Relaxed point defects in Cu3In2GaSe6 (C2)

Each is one defect in a periodic cell, named by the atoms that it adds and removes. Nearby atoms may have rearranged, and its site needn't be the most stable one. Unless it was free, the lattice is the bulk crystal's, which may come from another functional.

Au in place of one Cu atom (AuCu35Ga12In24Se72), relaxed in r2SCAN:
144
Lattice="-8.0887 -5.7461 12.182 -8.1255 5.7461 -12.1592 4.0352 -11.4922 -12.1763" pbc="T T T"
In -4.066 -5.762 -20.332
In -6.11 -8.613 -18.247
Au -5.966 -3 -18.246
Se -3.967 -7.148 -18.128
In -8.159 -5.762 -16.159
Cu -4.021 -5.809 -16.132
Se -5.951 -4.366 -16.088
Se -4.079 -7.307 -14.27
Se -8.131 -1.526 -14.293
Ga -10.165 -8.641 -14.199
Ga -2.033 -8.646 -14.2
Ga -6.101 -2.888 -14.158
Cu -6.105 -8.628 -14.09
Se -0.008 -7.276 -14.062
Se -4.063 -1.53 -14.058
Se -8.134 -7.292 -14.039
Se -10.294 -10.02 -12.187
Se -2.166 -10.028 -12.196
Se 2.137 -10.021 -12.183
Cu -8.134 -5.773 -12.156
In -4.074 -5.755 -12.157
Cu -0.019 -5.765 -12.175
Se -6.238 -4.271 -12.153
In -8.125 0.008 -12.173
Cu -4.072 -0.017 -12.172
Cu -8.13 5.718 -12.16
Se -5.975 -10.02 -12.117
Se -10.018 -4.26 -12.128
Se -1.918 -4.271 -12.129
Se -5.964 1.48 -12.13
Se -8.141 -7.274 -10.262
Se -0.032 -7.276 -10.287
Se -4.083 -1.52 -10.28
Se -8.125 4.203 -10.276
Cu -10.164 -8.619 -10.22
Cu -2.054 -8.619 -10.234
Ga 2.005 -8.63 -10.184
Cu -6.106 -2.859 -10.204
Ga -6.103 -8.627 -10.113
Ga -10.14 -2.861 -10.126
Ga -2.048 -2.874 -10.128
Ga -6.094 2.858 -10.119
Se -12.17 -7.276 -10.029
Se -4.058 -7.272 -10.024
Se -8.104 -1.503 -10.043
Se -10.035 -10.026 -8.259
Se -1.92 -10.031 -8.275
Se -5.968 -4.283 -8.258
Se -10.02 1.462 -8.261
Cu -8.125 -11.485 -8.154
In -4.073 -11.494 -8.156
Cu -0.067 -11.542 -8.192
Se 1.862 -10.098 -8.245
Cu -12.153 -5.678 -8.233
Cu -4.058 -5.739 -8.161
In -0.02 -5.736 -8.17
Cu -8.11 0.006 -8.161
In -4.066 0.003 -8.156
Se -6.227 -9.997 -8.087
In -8.121 -5.739 -8.145
Se -10.256 -4.211 -8.097
Se -2.172 -4.234 -8.102
Se -6.218 1.501 -8.086
Se -8.239 -12.893 -6.198
Se -0.132 -12.894 -6.205
Se -4.197 -7.141 -6.205
Se -12.154 -7.017 -6.226
Se -8.236 -1.39 -6.198
In -10.121 -8.617 -6.066
Cu -6.089 -8.636 -6.08
In -2.049 -8.607 -6.089
Cu -10.143 -2.869 -6.069
In -6.093 -2.865 -6.073
Cu -2.04 -2.877 -6.088
Cu -6.094 2.864 -6.076
Se -3.946 -12.897 -5.959
Se 0.044 -7.088 -5.957
Se -3.946 -1.396 -5.958
Se -7.977 -7.138 -5.948
Se -12.054 -1.395 -5.946
Se -5.961 -9.996 -4.071
Se -10.012 -4.223 -4.05
Se -1.918 -4.232 -4.071
Se -5.963 1.5 -4.065
In -8.116 -11.491 -4.001
Cu -4.063 -11.487 -4.005
In -12.164 -5.72 -3.971
Cu -8.128 -5.733 -3.993
In -4.065 -5.739 -4.012
Cu -0.029 -5.722 -3.99
Cu -12.178 0.003 -3.984
In -8.12 0.006 -3.996
Cu -4.075 0.001 -3.997
Se -10.269 -10.024 -3.876
Se -2.156 -10.025 -3.897
Se -14.323 -4.281 -3.874
Se -6.217 -4.282 -3.884
Se -10.271 1.464 -3.88
Se -4.068 -13.012 -2.134
Se -8.131 -7.264 -2.129
Se -12.181 -1.52 -2.112
Se -4.079 -1.523 -2.128
Cu -6.073 -14.358 -1.952
Ga -6.089 -8.619 -2.048
Ga -10.131 -2.862 -2.029
Ga -2.036 -2.873 -2.047
Cu -10.129 -8.616 -1.914
Cu -2.018 -8.608 -1.941
Se -4.047 -7.272 -1.892
Cu -14.185 -2.871 -1.917
Cu -6.081 -2.872 -1.926
Se -8.094 -1.516 -1.873
Se 0.005 -1.53 -1.891
In -4.053 -11.491 -0.003
Se -6.213 -10.009 -0.04
Cu -4.055 -5.762 -0.005
In -8.121 -5.748 0
Se -10.272 -4.257 -0.028
Se -5.962 -4.278 0.038
Se -2.16 -4.264 -0.043
In -12.171 -0.005 0.02
Cu -8.11 -0.017 0.019
In -4.053 -0.017 0.007
Cu -6.093 -8.604 1.924
Se -4.062 -7.268 1.886
Cu -10.151 -2.868 1.949
Cu -2.026 -2.881 1.935
Se -8.123 -1.534 1.9
Ga -6.092 -2.896 2.046
Se -8.098 -7.261 2.132
Se -4.047 -1.558 2.122
Se -12.153 -1.519 2.153
Se -5.961 -10.017 3.885
Se -10.001 -4.288 3.901
Cu -8.094 -5.749 4.011
In -4.044 -5.742 4.012
Se -6.203 -4.25 4.083
Se -8.217 -7.149 5.971
In -6.069 -8.618 6.09
In -10.129 -2.875 6.093
Cu -6.075 -2.888 6.096
Se -5.95 -4.254 8.105
In -8.103 -5.749 8.17
Se -10.253 -4.29 8.279
